Relaxed structures: P-62m Pd2Si(10-10) on Fm-3m TbAs(100)

7 cells of Pd2Si(10-10) on 9 of TbAs(100), with [1-21-9] along [011]; the film is strained by +0.7% and −4.0% in the plane and +2.6% along its normal. The learned potential PET-MAD placed the film on the substrate, for up to three pairs of terminations. DFT then relaxed up to 6 Å on each side of the interface, with the rest of the substrate held and the rest of the film rigid, and the same atoms of each slab alone.

The interface (36 As, 126 Pd, 63 Si and 36 Tb atoms), relaxed in r2SCAN+rVV10:
261
Lattice="-12.3546 0 0 -4.1182 -12.3546 0 0 0 40.32" pbc="T T F"
As -12.355 -12.35 6.837
As -8.237 -12.35 6.837
As -4.119 -12.35 6.837
As -12.355 -8.232 6.837
As -8.237 -8.232 6.837
As -4.119 -8.232 6.837
As -12.355 -4.113 6.837
As -8.237 -4.113 6.837
As -4.119 -4.113 6.837
Tb -14.417 -10.289 6.977
Tb -10.298 -10.289 6.977
Tb -6.18 -10.289 6.977
Tb -10.298 -6.171 6.977
Tb -6.18 -6.171 6.977
Tb -2.062 -6.171 6.977
Tb -10.298 -2.053 6.977
Tb -6.18 -2.053 6.977
Tb -2.062 -2.053 6.977
Tb -12.355 -12.351 9.77
Tb -8.237 -12.351 9.77
Tb -4.119 -12.351 9.77
As -14.416 -10.292 9.8
As -10.298 -10.292 9.8
As -6.18 -10.292 9.8
Tb -12.355 -8.233 9.77
Tb -8.237 -8.233 9.77
Tb -4.119 -8.233 9.77
As -10.298 -6.174 9.8
As -6.18 -6.174 9.8
As -2.062 -6.174 9.8
Tb -12.355 -4.115 9.77
Tb -8.237 -4.115 9.77
Tb -4.119 -4.115 9.77
As -10.298 -2.056 9.8
As -6.18 -2.056 9.8
As -2.062 -2.056 9.8
As -12.354 -12.331 12.641
As -12.345 -4.119 12.645
As -4.125 -4.132 12.622
Tb -6.174 -2.043 12.623
As -8.223 -12.344 12.678
Tb -14.414 -10.287 12.684
Tb -10.277 -10.285 12.704
Tb -6.165 -10.303 12.686
As -12.343 -8.236 12.741
As -8.231 -8.224 12.666
As -4.118 -8.229 12.67
Tb -14.41 -6.176 12.709
Tb -10.286 -6.172 12.688
Tb -6.191 -6.178 12.678
As -8.251 -4.114 12.708
Tb -10.291 -2.052 12.698
Tb -2.083 -2.052 12.661
As -0.003 -0.008 12.689
Tb -4.169 -4.082 15.425
Tb -12.356 -4.026 15.442
As -6.163 -2.046 15.384
Tb -8.155 -8.299 15.496
Tb -4.113 -8.211 15.519
Tb -0.023 -0.059 15.548
Tb -8.186 -0.004 15.466
Tb -8.253 -12.341 15.58
As -14.424 -10.29 15.608
As -6.16 -10.345 15.606
Tb -8.194 -4.056 15.621
As -2.106 -2.137 15.62
As -10.232 -10.277 15.704
Tb -12.358 -8.203 15.661
As -6.161 -6.096 15.676
As -2.076 -6.146 15.669
As -10.283 -2.016 15.696
As -10.279 -6.141 15.759
Pd -6.152 -9.178 17.836
Pd -12.047 -5.759 17.814
Pd -2.478 -3.82 17.755
Pd -5.599 -1.985 17.77
Pd -15.633 -10.835 17.851
Pd -9.256 -7.293 17.931
Si -13.273 -10.349 18.016
Si -6.834 -6.921 17.987
Si -3.2 -1.584 18.049
Pd -5.389 -4.962 18.131
Pd -8.549 -0.25 18.134
Si -10.398 -12.075 18.21
Pd -6.032 -11.949 18.196
Pd -9.073 -10.132 18.161
Pd -2.488 -6.664 18.168
Pd -11.163 -1.454 18.21
Si -9.802 -5 18.272
Si -12.468 -3.403 18.336
Si -3.849 -8.581 18.36
Pd -8.474 -3.063 18.41
Pd -11.856 -8.52 18.502
Pd -7.8 -5.455 19.739
Si -6.44 -3.453 19.744
Pd -4.356 -0.107 19.722
Si -4.161 -12.271 19.761
Si -7.086 -10.488 19.848
Si -3.567 -5.19 19.842
Pd -1.363 -1.906 19.781
Pd -14.336 -8.955 19.866
Pd -4.999 -7.17 19.888
Si -12.984 -6.963 19.92
Pd -4.075 -2.894 19.948
Si -9.994 -8.72 20.004
Pd -7.638 -8.198 20.018
Pd -14.212 -11.662 20.123
Pd -11.362 -10.799 20.137
Pd -4.698 -9.983 20.105
Pd -10.609 -6.392 20.15
Pd -13.515 -4.68 20.068
Pd -10.805 -3.648 20.14
Si -9.44 -1.604 20.108
Pd -6.966 -1.196 20.131
Pd -6.128 -12.089 21.439
Pd -2.603 -6.77 21.443
Pd -8.954 -10.331 21.478
Pd -11.987 -8.512 21.512
Pd -5.544 -4.978 21.453
Pd -8.331 -3.28 21.483
Pd -11.467 -1.418 21.497
Si -10.311 -12.224 21.946
Si -13.333 -10.419 21.935
Si -3.895 -8.682 21.938
Si -6.858 -6.904 21.906
Si -12.751 -3.372 21.934
Si -3.302 -1.636 21.89
Si -9.707 -5.154 21.96
Pd -2.908 -4.126 22.226
Pd -15.876 -11.192 22.316
Pd -6.387 -9.417 22.252
Pd -9.325 -7.686 22.259
Pd -12.344 -5.908 22.306
Pd -5.694 -2.351 22.251
Pd -8.77 -0.613 22.265
Pd -8.127 -12.01 23.48
Pd -11.068 -10.245 23.48
Pd -14.01 -8.48 23.48
Pd -4.597 -6.715 23.48
Pd -7.538 -4.95 23.48
Pd -10.48 -3.185 23.48
Pd -1.067 -1.42 23.48
Si -5.655 -11.32 23.804
Si -8.596 -9.555 23.804
Si -11.538 -7.79 23.804
Si -2.125 -6.025 23.804
Si -5.066 -4.26 23.804
Si -8.008 -2.495 23.804
Si -10.949 -0.73 23.804
Pd -13.722 -11.149 24.18
Pd -4.309 -9.384 24.18
Pd -7.251 -7.619 24.18
Pd -10.193 -5.854 24.18
Pd -13.134 -4.089 24.18
Pd -3.721 -2.324 24.18
Pd -6.663 -0.559 24.18
Pd -16.13 -11.648 25.714
Si -11.798 -11.355 25.718
Pd -9.4 -10.825 25.719
Pd -6.717 -9.883 25.714
Si -14.739 -9.59 25.718
Pd -12.342 -9.06 25.719
Pd -9.659 -8.118 25.714
Si -5.326 -7.825 25.718
Pd -2.929 -7.295 25.719
Pd -12.6 -6.353 25.714
Si -8.268 -6.061 25.718
Pd -5.87 -5.53 25.719
Pd -3.187 -4.588 25.714
Si -11.21 -4.296 25.718
Pd -8.812 -3.766 25.719
Pd -6.129 -2.823 25.714
Si -1.797 -2.531 25.718
Pd -11.753 -2.001 25.719
Pd -9.07 -1.058 25.714
Si -4.738 -0.766 25.718
Pd -2.34 -0.236 25.719
Pd -13.724 -11.152 27.253
Pd -4.311 -9.387 27.253
Pd -7.253 -7.622 27.253
Pd -10.194 -5.857 27.253
Pd -13.136 -4.092 27.253
Pd -3.723 -2.327 27.253
Pd -6.664 -0.562 27.253
Si -5.656 -11.32 27.631
Si -8.598 -9.555 27.631
Si -11.539 -7.79 27.631
Si -2.126 -6.025 27.631
Si -5.068 -4.26 27.631
Si -8.009 -2.495 27.631
Si -10.951 -0.73 27.631
Pd -8.127 -12.012 27.956
Pd -11.069 -10.247 27.956
Pd -14.01 -8.482 27.956
Pd -4.597 -6.717 27.956
Pd -7.539 -4.952 27.956
Pd -10.48 -3.187 27.956
Pd -1.067 -1.422 27.956
Pd -15.805 -11.176 29.158
Pd -6.392 -9.411 29.158
Pd -9.334 -7.646 29.158
Pd -12.275 -5.881 29.158
Pd -2.862 -4.116 29.158
Pd -5.804 -2.351 29.158
Pd -8.745 -0.586 29.158
Si -10.35 -12.193 29.505
Si -13.291 -10.428 29.505
Si -3.878 -8.663 29.505
Si -6.82 -6.898 29.505
Si -9.761 -5.133 29.505
Si -12.703 -3.368 29.505
Si -3.29 -1.603 29.505
Pd -6.082 -12.046 29.929
Pd -9.024 -10.281 29.929
Pd -11.965 -8.516 29.929
Pd -2.552 -6.751 29.929
Pd -5.494 -4.986 29.929
Pd -8.435 -3.221 29.929
Pd -11.377 -1.456 29.929
Pd -14.102 -11.713 31.336
Pd -4.689 -9.948 31.336
Pd -7.631 -8.183 31.336
Pd -10.572 -6.418 31.336
Pd -13.514 -4.653 31.336
Pd -4.101 -2.888 31.336
Pd -7.042 -1.123 31.336
Si -4.133 -12.241 31.515
Pd -11.388 -10.727 31.518
Si -7.075 -10.476 31.515
Pd -14.329 -8.963 31.518
Si -10.016 -8.711 31.515
Pd -4.916 -7.198 31.518
Si -12.958 -6.946 31.515
Pd -7.858 -5.433 31.518
Si -3.545 -5.181 31.515
Pd -10.799 -3.668 31.518
Si -6.487 -3.416 31.515
Pd -1.386 -1.903 31.518
Si -9.428 -1.651 31.515
Pd -4.328 -0.138 31.518
Pd -6.011 -11.964 33.053
Pd -8.952 -10.199 33.053
Pd -11.894 -8.434 33.053
Pd -2.481 -6.669 33.053
Pd -5.422 -4.904 33.053
Pd -8.364 -3.139 33.053
Pd -11.306 -1.374 33.053
Si -10.311 -12.151 33.248
Si -13.253 -10.386 33.248
Si -3.84 -8.621 33.248
Si -6.781 -6.856 33.248
Si -9.723 -5.091 33.248
Si -12.665 -3.326 33.248
Si -3.252 -1.561 33.248
Pd -15.58 -10.877 33.519
Pd -6.167 -9.112 33.519
Pd -9.109 -7.347 33.519
Pd -12.05 -5.582 33.519
Pd -2.637 -3.817 33.519
Pd -5.579 -2.053 33.519
Pd -8.521 -0.288 33.519

The strained slab of P-62m Pd2Si(10-10) alone (126 Pd and 63 Si atoms), relaxed in r2SCAN+rVV10:
189
Lattice="-12.3546 0 0 -4.1182 -12.3546 0 0 0 28.8" pbc="T T F"
Pd -15.569 -10.849 6.612
Pd -6.156 -9.084 6.612
Pd -9.097 -7.319 6.612
Pd -12.039 -5.554 6.612
Pd -2.626 -3.789 6.612
Pd -5.567 -2.024 6.612
Pd -8.509 -0.259 6.612
Si -10.299 -12.128 6.848
Si -13.24 -10.363 6.848
Si -3.827 -8.598 6.848
Si -6.769 -6.833 6.848
Si -9.71 -5.069 6.848
Si -12.652 -3.304 6.848
Si -3.239 -1.539 6.848
Pd -6.013 -11.953 7.066
Pd -8.955 -10.188 7.066
Pd -11.897 -8.423 7.066
Pd -2.484 -6.658 7.066
Pd -5.425 -4.894 7.066
Pd -8.367 -3.129 7.066
Pd -11.308 -1.364 7.066
Si -4.129 -12.22 8.578
Pd -11.386 -10.727 8.574
Si -7.071 -10.455 8.578
Pd -14.327 -8.963 8.574
Si -10.012 -8.69 8.578
Pd -4.914 -7.198 8.574
Si -12.954 -6.925 8.578
Pd -7.856 -5.433 8.574
Si -3.541 -5.16 8.578
Pd -10.797 -3.668 8.574
Si -6.482 -3.396 8.578
Pd -1.384 -1.903 8.574
Si -9.424 -1.631 8.578
Pd -4.326 -0.138 8.574
Pd -14.094 -11.694 8.79
Pd -4.681 -9.929 8.79
Pd -7.623 -8.164 8.79
Pd -10.565 -6.399 8.79
Pd -13.506 -4.634 8.79
Pd -4.093 -2.869 8.79
Pd -7.035 -1.104 8.79
Pd -6.093 -12.057 10.161
Pd -9.034 -10.292 10.161
Pd -11.976 -8.527 10.161
Pd -2.563 -6.762 10.161
Pd -5.504 -4.997 10.161
Pd -8.446 -3.232 10.161
Pd -11.388 -1.467 10.161
Si -10.363 -12.192 10.619
Si -13.305 -10.427 10.619
Si -3.892 -8.662 10.619
Si -6.834 -6.897 10.619
Si -9.775 -5.133 10.619
Si -12.717 -3.368 10.619
Si -3.304 -1.603 10.619
Pd -15.833 -11.203 10.965
Pd -6.42 -9.438 10.965
Pd -9.361 -7.673 10.965
Pd -12.303 -5.908 10.965
Pd -2.89 -4.143 10.965
Pd -5.832 -2.378 10.965
Pd -8.773 -0.613 10.965
Pd -8.131 -12.008 12.163
Pd -11.073 -10.243 12.163
Pd -14.014 -8.478 12.163
Pd -4.601 -6.713 12.163
Pd -7.543 -4.948 12.163
Pd -10.485 -3.183 12.163
Pd -1.072 -1.418 12.163
Si -5.659 -11.318 12.487
Si -8.601 -9.553 12.487
Si -11.542 -7.788 12.487
Si -2.13 -6.023 12.487
Si -5.071 -4.258 12.487
Si -8.013 -2.493 12.487
Si -10.954 -0.728 12.487
Pd -13.727 -11.147 12.863
Pd -4.314 -9.382 12.863
Pd -7.256 -7.617 12.863
Pd -10.197 -5.852 12.863
Pd -13.139 -4.087 12.863
Pd -3.726 -2.322 12.863
Pd -6.667 -0.557 12.863
Pd -16.135 -11.646 14.397
Si -11.803 -11.353 14.401
Pd -9.405 -10.823 14.402
Pd -6.722 -9.881 14.397
Si -14.744 -9.588 14.401
Pd -12.346 -9.058 14.402
Pd -9.663 -8.116 14.397
Si -5.331 -7.823 14.401
Pd -2.933 -7.293 14.402
Pd -12.605 -6.351 14.397
Si -8.273 -6.059 14.401
Pd -5.875 -5.528 14.402
Pd -3.192 -4.586 14.397
Si -11.214 -4.294 14.401
Pd -8.816 -3.764 14.402
Pd -6.133 -2.821 14.397
Si -1.801 -2.529 14.401
Pd -11.758 -1.999 14.402
Pd -9.075 -1.056 14.397
Si -4.743 -0.764 14.401
Pd -2.345 -0.234 14.402
Pd -13.729 -11.15 15.936
Pd -4.316 -9.385 15.936
Pd -7.257 -7.62 15.936
Pd -10.199 -5.855 15.936
Pd -13.14 -4.09 15.936
Pd -3.728 -2.325 15.936
Pd -6.669 -0.56 15.936
Si -5.661 -11.318 16.314
Si -8.602 -9.553 16.314
Si -11.544 -7.788 16.314
Si -2.131 -6.023 16.314
Si -5.072 -4.258 16.314
Si -8.014 -2.493 16.314
Si -10.955 -0.728 16.314
Pd -8.132 -12.01 16.64
Pd -11.073 -10.245 16.64
Pd -14.015 -8.48 16.64
Pd -4.602 -6.715 16.64
Pd -7.544 -4.95 16.64
Pd -10.485 -3.185 16.64
Pd -1.072 -1.42 16.64
Pd -15.81 -11.174 17.841
Pd -6.397 -9.409 17.841
Pd -9.338 -7.644 17.841
Pd -12.28 -5.879 17.841
Pd -2.867 -4.114 17.841
Pd -5.809 -2.349 17.841
Pd -8.75 -0.584 17.841
Si -10.354 -12.191 18.188
Si -13.296 -10.426 18.188
Si -3.883 -8.661 18.188
Si -6.824 -6.896 18.188
Si -9.766 -5.131 18.188
Si -12.707 -3.366 18.188
Si -3.295 -1.601 18.188
Pd -6.087 -12.044 18.612
Pd -9.028 -10.279 18.612
Pd -11.97 -8.514 18.612
Pd -2.557 -6.749 18.612
Pd -5.498 -4.984 18.612
Pd -8.44 -3.219 18.612
Pd -11.382 -1.454 18.612
Pd -14.107 -11.711 20.019
Pd -4.694 -9.946 20.019
Pd -7.635 -8.181 20.019
Pd -10.577 -6.416 20.019
Pd -13.518 -4.651 20.019
Pd -4.105 -2.886 20.019
Pd -7.047 -1.121 20.019
Si -4.138 -12.239 20.198
Pd -11.392 -10.725 20.201
Si -7.08 -10.474 20.198
Pd -14.334 -8.96 20.201
Si -10.021 -8.709 20.198
Pd -4.921 -7.196 20.201
Si -12.963 -6.944 20.198
Pd -7.863 -5.431 20.201
Si -3.55 -5.179 20.198
Pd -10.804 -3.666 20.201
Si -6.491 -3.414 20.198
Pd -1.391 -1.901 20.201
Si -9.433 -1.649 20.198
Pd -4.333 -0.136 20.201
Pd -6.015 -11.962 21.736
Pd -8.957 -10.197 21.736
Pd -11.899 -8.432 21.736
Pd -2.486 -6.667 21.736
Pd -5.427 -4.902 21.736
Pd -8.369 -3.137 21.736
Pd -11.31 -1.372 21.736
Si -10.316 -12.149 21.931
Si -13.258 -10.384 21.931
Si -3.845 -8.619 21.931
Si -6.786 -6.854 21.931
Si -9.728 -5.089 21.931
Si -12.669 -3.324 21.931
Si -3.256 -1.559 21.931
Pd -15.585 -10.875 22.202
Pd -6.172 -9.11 22.202
Pd -9.114 -7.345 22.202
Pd -12.055 -5.58 22.202
Pd -2.642 -3.815 22.202
Pd -5.584 -2.051 22.202
Pd -8.525 -0.286 22.202

The interface (36 As, 126 Pd, 63 Si and 36 Tb atoms), relaxed in r2SCAN+rVV10:
261
Lattice="-12.3546 0 0 -4.1182 -12.3546 0 0 0 40.32" pbc="T T F"
As -12.355 -12.35 6.86
As -8.237 -12.35 6.86
As -4.119 -12.35 6.86
As -12.355 -8.232 6.86
As -8.237 -8.232 6.86
As -4.119 -8.232 6.86
As -12.355 -4.113 6.86
As -8.237 -4.113 6.86
As -4.119 -4.113 6.86
Tb -14.417 -10.289 7
Tb -10.298 -10.289 7
Tb -6.18 -10.289 7
Tb -10.298 -6.171 7
Tb -6.18 -6.171 7
Tb -2.062 -6.171 7
Tb -10.298 -2.053 7
Tb -6.18 -2.053 7
Tb -2.062 -2.053 7
Tb -12.355 -12.351 9.793
Tb -8.237 -12.351 9.793
Tb -4.119 -12.351 9.793
As -14.416 -10.292 9.822
As -10.298 -10.292 9.822
As -6.18 -10.292 9.822
Tb -12.355 -8.233 9.793
Tb -8.237 -8.233 9.793
Tb -4.119 -8.233 9.793
As -10.298 -6.174 9.822
As -6.18 -6.174 9.822
As -2.062 -6.174 9.822
Tb -12.355 -4.115 9.793
Tb -8.237 -4.115 9.793
Tb -4.119 -4.115 9.793
As -10.298 -2.056 9.822
As -6.18 -2.056 9.822
As -2.062 -2.056 9.822
Tb -2.054 -6.165 12.645
As -4.117 -4.093 12.648
As -8.233 -12.35 12.707
Tb -14.424 -10.307 12.692
Tb -10.279 -10.296 12.714
Tb -6.175 -10.278 12.686
As -12.345 -8.245 12.661
As -8.229 -8.212 12.691
As -4.126 -8.223 12.656
Tb -10.294 -6.166 12.716
Tb -6.17 -6.154 12.672
As -12.332 -4.107 12.725
As -8.246 -4.104 12.734
Tb -10.293 -2.05 12.736
Tb -6.173 -2.035 12.749
Tb -2.052 -2.043 12.705
As -0.003 0 12.693
As -12.341 -12.336 12.757
As -14.396 -6.179 15.429
Tb -4.176 -12.302 15.549
Tb -12.455 -8.251 15.457
Tb -4.104 -8.212 15.504
Tb -8.151 -8.133 15.529
Tb -3.988 -4.095 15.452
Tb -8.222 -12.267 15.581
As -14.471 -10.277 15.597
As -6.185 -10.216 15.566
As -6.092 -6.061 15.582
Tb -8.216 -4.164 15.595
Tb -12.378 -4.125 15.641
Tb -12.352 -12.33 15.686
As -10.252 -10.225 15.689
As -2.06 -2.064 15.653
As -10.27 -2.02 15.705
As -10.318 -6.233 15.778
As -6.139 -2.09 15.776
Pd -5.914 -11.246 17.795
Pd -2.706 -5.879 17.762
Pd -5.612 -4.115 17.777
Pd -8.546 -2.276 17.825
Pd -9.032 -9.405 17.927
Pd -11.295 -7.695 17.913
Pd -11.026 -0.697 17.906
Pd -15.215 -10.049 18.038
Si -6.566 -6.271 18.037
Pd -8.93 -6.344 18.077
Pd -2.172 -3.106 18.092
Pd -5.454 -1.234 18.112
Si -10.372 -11.331 18.154
Si -3.018 -0.874 18.199
Si -3.866 -7.838 18.34
Si -9.973 -4.176 18.312
Si -12.876 -9.528 18.37
Pd -6.212 -8.588 18.359
Si -12.203 -2.681 18.421
Pd -12.638 -11.931 18.565
Pd -12.309 -5.154 18.557
Pd -8.091 -11.356 19.702
Pd -13.967 -7.702 19.695
Pd -7.65 -4.251 19.662
Pd -0.986 -0.74 19.693
Pd -4.631 -5.932 19.764
Pd -10.971 -9.518 19.948
Si -2.187 -5.238 20.005
Si -5.217 -3.52 20.04
Pd -10.329 -2.379 20.013
Si -15.078 -12.28 20.135
Si -5.657 -10.632 20.084
Si -8.471 -8.935 20.148
Si -7.892 -1.83 20.094
Si -11.615 -7.061 20.184
Pd -3.673 -1.746 20.35
Pd -7.262 -6.947 20.388
Pd -10.671 -12.272 20.465
Pd -13.762 -10.37 20.532
Pd -4.227 -8.761 20.458
Pd -10.207 -5.203 20.489
Pd -13.118 -3.406 20.554
Pd -9.029 -0.385 21.92
Pd -6.442 -11.926 21.972
Si -11.763 -10.702 22.009
Pd -6.642 -9.191 21.968
Pd -12.357 -8.385 22.046
Pd -9.627 -7.481 21.996
Si -5.305 -7.137 21.973
Pd -2.916 -6.601 21.966
Si -8.27 -5.435 21.981
Pd -5.914 -4.85 21.988
Pd -3.199 -3.922 22.023
Pd -6.033 -2.149 21.982
Si -1.81 -1.865 22.025
Pd -11.782 -1.305 22.047
Si -4.67 -0.133 21.976
Pd -3.772 -10.972 22.055
Pd -9.315 -10.2 22.051
Si -14.734 -8.881 22.073
Pd -12.571 -5.677 22.067
Si -11.155 -3.602 22.062
Pd -8.704 -3.121 22.055
Pd -10.765 -12.262 23.546
Pd -13.707 -10.497 23.546
Pd -4.294 -8.732 23.546
Pd -7.236 -6.967 23.546
Pd -10.177 -5.202 23.546
Pd -13.119 -3.438 23.546
Pd -3.706 -1.673 23.546
Si -5.639 -10.665 23.925
Si -8.58 -8.9 23.925
Si -11.522 -7.135 23.925
Si -2.109 -5.37 23.925
Si -5.05 -3.605 23.925
Si -7.992 -1.84 23.925
Si -10.934 -0.075 23.925
Pd -8.11 -11.357 24.25
Pd -11.052 -9.592 24.25
Pd -13.993 -7.827 24.25
Pd -4.58 -6.062 24.25
Pd -7.522 -4.297 24.25
Pd -10.463 -2.532 24.25
Pd -1.05 -0.767 24.25
Pd -12.816 -12.237 25.517
Pd -15.758 -10.473 25.517
Pd -6.344 -8.707 25.517
Pd -9.286 -6.943 25.517
Pd -12.228 -5.178 25.517
Pd -2.815 -3.413 25.517
Pd -5.756 -1.648 25.517
Si -10.344 -11.547 25.841
Si -13.285 -9.783 25.841
Si -3.872 -8.018 25.841
Si -6.814 -6.253 25.841
Si -9.756 -4.488 25.841
Si -12.697 -2.723 25.841
Si -3.284 -0.958 25.841
Pd -6.057 -11.377 26.217
Pd -8.999 -9.612 26.217
Pd -11.94 -7.847 26.217
Pd -2.527 -6.082 26.217
Pd -5.469 -4.317 26.217
Pd -8.411 -2.552 26.217
Pd -11.352 -0.787 26.217
Pd -8.465 -11.876 27.75
Si -4.133 -11.583 27.754
Pd -14.089 -11.053 27.755
Pd -11.406 -10.111 27.75
Si -7.074 -9.818 27.754
Pd -4.676 -9.288 27.755
Pd -14.348 -8.346 27.75
Si -10.016 -8.053 27.754
Pd -7.618 -7.523 27.755
Pd -4.935 -6.581 27.75
Si -12.957 -6.288 27.754
Pd -10.559 -5.758 27.755
Pd -7.877 -4.816 27.75
Si -3.544 -4.523 27.754
Pd -13.501 -3.993 27.755
Pd -10.818 -3.051 27.75
Si -6.486 -2.758 27.754
Pd -4.088 -2.228 27.755
Pd -1.405 -1.286 27.75
Si -9.427 -0.993 27.754
Pd -7.029 -0.463 27.755
Pd -6.055 -11.38 29.295
Pd -8.997 -9.615 29.295
Pd -11.938 -7.85 29.295
Pd -2.525 -6.085 29.295
Pd -5.467 -4.32 29.295
Pd -8.408 -2.555 29.295
Pd -11.35 -0.79 29.295
Si -10.345 -11.553 29.644
Si -13.287 -9.788 29.644
Si -3.874 -8.023 29.644
Si -6.815 -6.258 29.644
Si -9.757 -4.493 29.644
Si -12.698 -2.728 29.644
Si -3.285 -0.964 29.644
Pd -12.807 -12.234 29.954
Pd -15.749 -10.469 29.954
Pd -6.336 -8.704 29.954
Pd -9.277 -6.939 29.954
Pd -12.219 -5.174 29.954
Pd -2.806 -3.409 29.954
Pd -5.747 -1.644 29.954
Pd -8.143 -11.398 31.229
Pd -11.085 -9.633 31.229
Pd -14.026 -7.868 31.229
Pd -4.613 -6.103 31.229
Pd -7.555 -4.338 31.229
Pd -10.496 -2.574 31.229
Pd -1.083 -0.809 31.229
Si -5.668 -10.743 31.605
Si -8.61 -8.978 31.605
Si -11.551 -7.213 31.605
Si -2.138 -5.449 31.605
Si -5.08 -3.684 31.605
Si -8.021 -1.919 31.605
Si -10.963 -0.154 31.605
Pd -10.798 -12.293 31.915
Pd -13.739 -10.528 31.915
Pd -4.327 -8.763 31.915
Pd -7.268 -6.998 31.915
Pd -10.21 -5.233 31.915
Pd -13.151 -3.468 31.915
Pd -3.738 -1.703 31.915
Pd -3.832 -11.094 33.189
Pd -6.774 -9.329 33.189
Pd -9.715 -7.564 33.189
Pd -12.657 -5.799 33.189
Pd -3.244 -4.034 33.189
Pd -6.185 -2.269 33.189
Pd -9.127 -0.504 33.189
Si -11.857 -10.815 33.434
Si -14.799 -9.05 33.434
Si -5.386 -7.285 33.434
Si -8.327 -5.52 33.434
Si -11.269 -3.755 33.434
Si -1.856 -1.99 33.434
Si -4.797 -0.225 33.434
Pd -6.567 -12.084 33.512
Pd -9.509 -10.319 33.512
Pd -12.45 -8.554 33.512
Pd -3.037 -6.789 33.512
Pd -5.979 -5.024 33.512
Pd -8.92 -3.259 33.512
Pd -11.862 -1.494 33.512
